Relaxed crystal structures

SrHo2PtO5 (P4/mbm), relaxed in r2SCAN:
{"group": "P4/mbm", "cell": {"a": 6.426, "c": 5.819}, "sites": [["Sr", "2a", 0, 0, 0], ["Ho", "4h", 0.173, 0.673, 0.5], ["Pt", "2d", 0, 0.5, 0], ["O", "2b", 0, 0, 0.5], ["O", "8k", 0.3569, 0.8569, 0.2592]]}

SrLu2NiO5 (Pnma), relaxed in r2SCAN:
{"group": "Pnma", "cell": {"a": 11.944, "b": 5.553, "c": 6.842}, "sites": [["Sr", "4c", 0.91, 0.25, 0.9139], ["Lu", "4c", 0.2919, 0.25, 0.1253], ["Lu", "4c", 0.0738, 0.25, 0.4012], ["Ni", "4c", 0.6587, 0.25, 0.6975], ["O", "8d", 0.4374, 0.9959, 0.1734], ["O", "8d", 0.223, 0.5009, 0.3626], ["O", "4c", 0.0995, 0.25, 0.0711]]}

BaLu2PdO5 (Pnma), relaxed in r2SCAN:
{"group": "Pnma", "cell": {"a": 11.907, "b": 5.629, "c": 7.426}, "sites": [["Ba", "4c", 0.9079, 0.25, 0.934], ["Lu", "4c", 0.2837, 0.25, 0.1122], ["Lu", "4c", 0.0752, 0.25, 0.3997], ["Pd", "4c", 0.6673, 0.25, 0.7378], ["O", "8d", 0.4317, 1.0007, 0.1503], ["O", "8d", 0.2309, 0.4984, 0.3678], ["O", "4c", 0.0988, 0.25, 0.1099]]}

BaHo2PtO5 (Pnma), relaxed in r2SCAN:
{"group": "Pnma", "cell": {"a": 11.971, "b": 5.652, "c": 7.64}, "sites": [["Ba", "4c", 0.9091, 0.25, 0.9387], ["Ho", "4c", 0.282, 0.25, 0.1095], ["Ho", "4c", 0.0762, 0.25, 0.3998], ["Pt", "4c", 0.6689, 0.25, 0.7436], ["O", "8d", 0.4316, 0.9992, 0.1485], ["O", "8d", 0.2319, 0.4998, 0.3656], ["O", "4c", 0.0967, 0.25, 0.1134]]}

BaEr2PtO5 (Pnma), relaxed in r2SCAN:
{"group": "Pnma", "cell": {"a": 11.921, "b": 5.635, "c": 7.619}, "sites": [["Ba", "4c", 0.909, 0.25, 0.9382], ["Er", "4c", 0.2823, 0.25, 0.1099], ["Er", "4c", 0.0764, 0.25, 0.4003], ["Pt", "4c", 0.6687, 0.25, 0.7429], ["O", "8d", 0.4317, 0.9998, 0.1478], ["O", "8d", 0.2321, 0.4994, 0.3675], ["O", "4c", 0.0975, 0.25, 0.1152]]}

BaHo2PdO5 (Pnma), relaxed in r2SCAN:
{"group": "Pnma", "cell": {"a": 12.028, "b": 5.666, "c": 7.464}, "sites": [["Ba", "4c", 0.9084, 0.25, 0.9351], ["Ho", "4c", 0.2831, 0.25, 0.1115], ["Ho", "4c", 0.0749, 0.25, 0.399], ["Pd", "4c", 0.668, 0.25, 0.7392], ["O", "8d", 0.4316, 0.9991, 0.1524], ["O", "8d", 0.2302, 0.4994, 0.363], ["O", "4c", 0.0971, 0.25, 0.1057]]}

BaSm2PdO5 (Pnma), relaxed in r2SCAN:
{"group": "Pnma", "cell": {"a": 12.312, "b": 5.781, "c": 7.65}, "sites": [["Ba", "4c", 0.91, 0.25, 0.9358], ["Sm", "4c", 0.2821, 0.25, 0.1069], ["Sm", "4c", 0.0743, 0.25, 0.3959], ["Pd", "4c", 0.6694, 0.25, 0.7434], ["O", "8d", 0.4308, 0.9941, 0.1558], ["O", "8d", 0.2289, 0.5034, 0.3524], ["O", "4c", 0.0929, 0.25, 0.0967]]}

BaTb2PdO5 (Pnma), relaxed in r2SCAN:
{"group": "Pnma", "cell": {"a": 12.136, "b": 5.707, "c": 7.53}, "sites": [["Ba", "4c", 0.9086, 0.25, 0.9365], ["Tb", "4c", 0.2827, 0.25, 0.1098], ["Tb", "4c", 0.0746, 0.25, 0.3979], ["Pd", "4c", 0.6684, 0.25, 0.7407], ["O", "8d", 0.4313, 0.9974, 0.1536], ["O", "8d", 0.2299, 0.5006, 0.3591], ["O", "4c", 0.0955, 0.25, 0.1023]]}

BaTb2PdO5 (Pnma), relaxed in PBEsol:
{"group": "Pnma", "cell": {"a": 12.055, "b": 5.659, "c": 7.487}, "sites": [["Ba", "4c", 0.9081, 0.25, 0.9377], ["Tb", "4c", 0.2827, 0.25, 0.1093], ["Tb", "4c", 0.0747, 0.25, 0.3975], ["Pd", "4c", 0.6684, 0.25, 0.7408], ["O", "8d", 0.4317, 0.9969, 0.1542], ["O", "8d", 0.2297, 0.5001, 0.3584], ["O", "4c", 0.0948, 0.25, 0.1006]]}
